Relaxed structures from a DFT study of a free-standing (001) film of 6 cation layers cut from monoclinic (P21/c) ZrO2; in-plane lattice relaxed, with areas as cut, bare

They can include metastable forms, forms that only their symmetry keeps from distorting, and reference structures, such as a clean host or a free molecule. Many lattices were held, and may come from another functional. Learned potentials proposed many of the starting structures, and made any amorphous part.

A film (24 O and 12 Zr atoms), relaxed in r2SCAN+rVV10 with the lattice free:
36
Lattice="5.1443 -0.3406 0 -0.3442 5.1434 0 0 0 29.1" pbc="T T F"
O 3.901 0.183 6.99
O 1.156 2.925 6.99
Zr -0.044 1.725 8.02
Zr 2.356 4.126 8.02
O 1.327 0.354 8.823
O 3.727 2.755 8.823
O 3.884 0.199 9.647
O 1.14 2.941 9.647
Zr 2.539 1.541 10.467
Zr -0.206 4.283 10.467
O 0.989 0.689 11.478
O 3.389 3.091 11.478
O 3.349 0.73 12.317
O 0.605 3.472 12.317
Zr 1.789 -0.111 13.334
Zr 4.189 2.29 13.334
O 0.443 1.235 14.201
O 2.843 3.637 14.201
O 2.982 1.098 14.899
O 0.238 3.84 14.899
Zr 1.635 2.445 15.766
Zr 4.035 4.846 15.766
O 0.077 1.602 16.784
O 2.477 4.004 16.784
O 2.438 1.644 17.622
O 4.838 4.045 17.622
Zr 0.89 0.791 18.633
Zr 3.29 3.192 18.633
O 4.689 1.793 19.453
O 1.945 4.535 19.453
O 2.102 1.978 20.277
O 4.502 4.379 20.277
Zr 3.474 0.608 21.08
Zr 0.729 3.349 21.08
O 4.673 1.809 22.11
O 1.929 4.551 22.11
